Relaxed structures: P21/c Pb2O3(100) on P-4m2 AlGaAs2(100) [zincblende (110)]

1 cell of Pb2O3(100) on 2 of AlGaAs2(100), with [010] along [001]; the film is strained by +2.1% and +0.2% in the plane and −0.9% along its normal. The learned potential PET-MAD placed the film on the substrate, for up to three pairs of terminations. DFT then relaxed up to 6 Å on each side of the interface, with the rest of the substrate held and the rest of the film rigid, and the same atoms of each slab alone.

The interface (12 Al, 24 As, 12 Ga, 48 O and 32 Pb atoms), relaxed in r2SCAN+rVV10:
128
Lattice="0 5.6719 0 -7.9918 0 0 0 0 64" pbc="T T F"
As -5.997 4.082 6.988
As -2.001 4.082 6.988
Ga -3.999 5.254 7.68
Ga -0.003 5.254 7.68
Al -5.994 2.846 9.12
Al -1.998 2.846 9.12
As -3.998 1.431 9.237
As -0.002 1.431 9.237
As -5.991 4.216 11.192
As -1.995 4.216 11.192
Ga -7.988 5.653 11.235
Ga -3.992 5.653 11.235
As -3.996 1.421 13.213
As 0 1.421 13.213
Al -5.994 2.836 13.213
Al -1.998 2.836 13.213
Ga -3.996 0 15.211
Ga 0 0 15.211
As -5.994 4.251 15.211
As -1.998 4.251 15.211
As -3.996 1.421 17.209
As 0 1.421 17.209
Al -5.994 2.836 17.209
Al -1.998 2.836 17.209
Ga -3.996 0 19.207
Ga 0 0 19.207
As -5.994 4.251 19.207
As -1.998 4.251 19.207
As -3.996 1.421 21.205
As 0 1.421 21.205
Al -5.994 2.836 21.205
Al -1.998 2.836 21.205
Ga -3.996 0 23.203
Ga 0 0 23.203
As -5.994 4.251 23.203
As -1.998 4.251 23.203
As -3.977 1.432 25.168
As -0.006 1.444 25.152
Al -5.982 2.836 25.223
Al -1.996 2.871 25.259
Ga -7.973 5.667 27.1
Ga -4.003 0.013 27.154
As -5.983 4.255 27.227
As -1.991 4.261 27.323
As -7.876 1.4 29.023
As -3.997 1.505 29.041
Al -1.927 2.725 29.32
Al -6.013 2.909 29.302
O -6.115 3.66 30.887
O -1.846 2.805 31.074
Pb -5.428 0.199 31.216
Pb -1.342 0.347 31.268
O -7.475 1.195 32.433
O -3.596 5.015 32.416
Pb -6.607 3.112 33.049
Pb -2.616 3.194 33.069
O -4.596 2.076 33.156
O -0.575 4.208 33.252
O -1.96 1.284 33.979
O -5.947 4.966 34.11
Pb -3.94 0.286 34.348
Pb -7.906 0.334 34.379
O -7.098 2.234 35.07
O -3.115 4.05 35.065
O -4.228 0.999 36.317
O -0.271 5.302 36.314
Pb -0.886 3.099 36.46
Pb -4.875 3.19 36.469
Pb -6.604 0.271 37.955
Pb -2.604 0.365 37.966
O -7.249 2.464 38.106
O -3.216 3.831 38.108
O -4.414 1.244 39.318
O -0.371 5.056 39.324
Pb -3.55 3.125 40.072
Pb -7.543 3.171 40.075
O -1.549 2.123 40.21
O -5.545 4.168 40.22
O -6.909 1.338 41.105
O -2.91 4.968 41.098
Pb -4.906 0.34 41.245
Pb -0.912 0.291 41.24
O -4.043 2.222 42.001
O -0.091 4.077 41.995
O -1.205 0.999 43.21
O -5.24 5.302 43.206
Pb -5.854 3.099 43.353
Pb -1.852 3.19 43.362
Pb -3.581 0.271 44.848
Pb -7.573 0.365 44.858
O -4.226 2.464 44.999
O -0.193 3.831 45.001
O -1.391 1.244 46.211
O -5.339 5.056 46.216
Pb -0.527 3.125 46.965
Pb -4.519 3.171 46.968
O -6.517 2.123 47.102
O -2.522 4.168 47.113
O -3.885 1.338 47.998
O -7.879 4.968 47.99
Pb -5.881 0.291 48.133
Pb -1.883 0.34 48.138
O -1.019 2.222 48.894
O -5.06 4.077 48.887
O -6.174 0.999 50.103
O -2.217 5.302 50.099
Pb -2.831 3.099 50.246
Pb -6.821 3.19 50.254
Pb -0.558 0.271 51.741
Pb -4.55 0.365 51.751
O -1.202 2.464 51.891
O -5.162 3.831 51.894
O -6.322 1.182 53.198
O -2.307 5.137 53.203
Pb -5.546 3.126 53.842
Pb -1.55 3.184 53.84
O -3.526 2.126 53.949
O -7.52 4.183 53.921
O -0.805 1.457 54.982
O -4.804 4.863 54.97
Pb -6.808 0.305 55.126
Pb -2.808 0.33 55.134
O -6.063 2.312 55.839
O -2.061 3.996 55.838
O -3.268 1.181 56.924
O -7.263 5.113 56.91
Pb -0.15 3.128 57.014
Pb -4.149 3.166 57.011

The strained slab of P21/c Pb2O3(100) alone (48 O and 32 Pb atoms), relaxed in r2SCAN+rVV10:
80
Lattice="0 5.6719 0 -7.9918 0 0 0 0 40.32" pbc="T T F"
Pb -1.257 0.244 7.292
Pb -5.251 0.346 7.291
O -2.122 2.238 7.367
O -6.112 4.022 7.379
O -7.333 1.14 8.442
O -3.337 5.116 8.439
Pb -6.582 3.148 9.147
Pb -2.587 3.108 9.138
O -4.59 1.982 9.277
O -0.593 4.266 9.287
O -1.872 1.302 10.312
O -5.869 4.952 10.334
Pb -7.839 0.329 10.432
Pb -3.841 0.255 10.431
O -7.076 2.284 11.074
O -3.096 3.966 11.066
O -4.193 0.982 12.373
O -0.236 5.285 12.369
Pb -0.85 3.083 12.516
Pb -4.84 3.173 12.524
Pb -6.569 0.255 14.011
Pb -2.569 0.349 14.021
O -7.213 2.447 14.161
O -3.181 3.814 14.163
O -4.378 1.228 15.373
O -0.336 5.04 15.379
Pb -3.515 3.109 16.128
Pb -7.507 3.154 16.13
O -1.513 2.107 16.265
O -5.51 4.152 16.275
O -6.873 1.321 17.16
O -2.875 4.951 17.153
Pb -4.87 0.324 17.3
Pb -0.877 0.275 17.296
O -0.056 4.06 18.05
O -4.007 2.205 18.056
O -1.17 0.982 19.265
O -5.205 5.285 19.262
Pb -5.819 3.083 19.408
Pb -1.817 3.173 19.417
Pb -7.537 0.349 20.914
Pb -3.546 0.255 20.903
O -4.19 2.447 21.054
O -0.158 3.814 21.056
O -1.355 1.228 22.266
O -5.304 5.04 22.272
Pb -0.491 3.109 23.02
Pb -4.484 3.154 23.023
O -6.482 2.107 23.158
O -2.486 4.152 23.168
O -7.843 4.951 24.046
O -3.85 1.321 24.053
Pb -5.845 0.275 24.189
Pb -1.847 0.324 24.193
O -0.984 2.205 24.949
O -5.025 4.06 24.942
O -6.138 0.982 26.158
O -2.181 5.285 26.154
Pb -2.796 3.083 26.301
Pb -6.786 3.173 26.31
Pb -4.514 0.349 27.806
Pb -0.522 0.255 27.796
O -1.167 2.447 27.947
O -5.126 3.814 27.949
O -6.286 1.165 29.253
O -2.272 5.121 29.258
Pb -5.51 3.11 29.897
Pb -1.515 3.167 29.895
O -3.491 2.11 30.005
O -7.485 4.167 29.977
O -0.77 1.44 31.037
O -4.769 4.846 31.026
Pb -6.773 0.289 31.181
Pb -2.772 0.314 31.189
O -6.027 2.296 31.894
O -2.026 3.979 31.894
O -3.233 1.165 32.979
O -7.228 5.097 32.965
Pb -4.113 3.149 33.067
Pb -0.115 3.112 33.07

The interface (12 Al, 24 As, 12 Ga, 48 O and 32 Pb atoms), relaxed in r2SCAN+rVV10:
128
Lattice="0 5.6719 0 -7.9918 0 0 0 0 64" pbc="T T F"
As -4.005 1.241 6.967
As -0.009 1.241 6.967
Al -6.002 2.427 7.624
Al -2.006 2.427 7.624
Ga -3.996 0.022 9.114
Ga 0 0.022 9.114
As -5.995 4.26 9.206
As -1.999 4.26 9.206
As -3.999 1.405 11.181
As -0.003 1.405 11.181
Al -5.996 2.828 11.206
Al -2 2.828 11.206
Ga -3.996 0 13.191
Ga 0 0 13.191
As -5.994 4.251 13.191
As -1.998 4.251 13.191
As -3.996 1.421 15.189
As 0 1.421 15.189
Al -5.994 2.836 15.189
Al -1.998 2.836 15.189
Ga -3.996 0 17.187
Ga 0 0 17.187
As -5.994 4.251 17.187
As -1.998 4.251 17.187
As -3.996 1.421 19.185
As 0 1.421 19.185
Al -5.994 2.836 19.185
Al -1.998 2.836 19.185
Ga -3.996 0 21.183
Ga 0 0 21.183
As -5.994 4.251 21.183
As -1.998 4.251 21.183
As -3.996 1.421 23.181
As 0 1.421 23.181
Al -5.994 2.836 23.181
Al -1.998 2.836 23.181
As -2.003 4.279 25.137
Ga -3.997 0.03 25.226
As -5.977 4.263 25.154
Ga -7.979 5.67 25.201
Al -1.98 2.835 27.089
Al -6.008 2.86 27.147
As -7.984 1.426 27.212
As -3.994 1.443 27.279
As -1.882 4.188 29.055
As -5.984 4.263 29.099
Ga -0.002 0.009 29.241
Ga -3.927 5.523 29.207
O -0.166 0.783 30.962
O -3.846 5.494 31.129
Pb -7.461 2.966 31.239
Pb -3.379 3.138 31.242
O -5.609 2.121 32.421
O -1.507 3.949 32.44
Pb -0.646 0.196 33.05
Pb -4.638 0.283 33.063
O -6.626 4.838 33.179
O -2.589 1.277 33.296
O -3.988 4.056 34.025
O -7.971 2.038 34.118
Pb -5.958 3.042 34.344
Pb -1.942 3.092 34.371
O -5.133 1.128 35.054
O -1.116 4.992 35.062
O -2.297 2.386 36.299
O -6.255 3.755 36.303
Pb -2.912 0.184 36.446
Pb -6.902 0.274 36.454
Pb -0.638 3.027 37.941
Pb -4.63 3.121 37.951
O -5.242 0.915 38.093
O -1.283 5.22 38.091
O -2.397 2.14 39.309
O -6.44 4 39.303
Pb -5.576 0.209 40.058
Pb -1.577 0.255 40.06
O -7.571 1.252 40.205
O -3.575 4.879 40.195
O -4.936 2.052 41.083
O -0.943 4.094 41.09
Pb -2.938 3.047 41.226
Pb -6.932 3.096 41.23
O -2.118 1.161 41.98
O -6.069 4.978 41.986
O -7.266 2.386 43.192
O -3.231 3.755 43.195
Pb -7.88 0.184 43.338
Pb -3.878 0.274 43.347
Pb -5.607 3.027 44.833
Pb -1.607 3.121 44.844
O -2.219 0.915 44.986
O -6.252 5.22 44.984
O -7.366 2.14 46.202
O -3.417 4 46.196
Pb -2.553 0.209 46.95
Pb -6.545 0.255 46.953
O -4.548 1.252 47.098
O -0.552 4.879 47.088
O -1.913 2.052 47.976
O -5.912 4.094 47.983
Pb -7.907 3.047 48.118
Pb -3.909 3.096 48.123
O -7.086 1.161 48.872
O -3.046 4.978 48.879
O -4.243 2.386 50.084
O -0.208 3.755 50.088
Pb -4.857 0.184 50.231
Pb -0.855 0.274 50.24
Pb -2.584 3.027 51.726
Pb -6.576 3.121 51.736
O -7.188 0.915 51.879
O -3.228 5.22 51.877
O -4.333 2.221 53.188
O -0.356 3.938 53.183
Pb -7.572 0.21 53.827
Pb -3.576 0.268 53.825
O -1.554 1.267 53.907
O -5.553 4.882 53.935
O -6.83 1.947 54.956
O -2.832 4.213 54.968
Pb -4.834 3.086 55.119
Pb -0.842 3.061 55.111
O -4.087 1.08 55.824
O -0.097 5.068 55.824
O -1.297 2.198 56.895
O -5.294 3.937 56.909
Pb -6.175 0.25 56.996
Pb -2.177 0.212 57
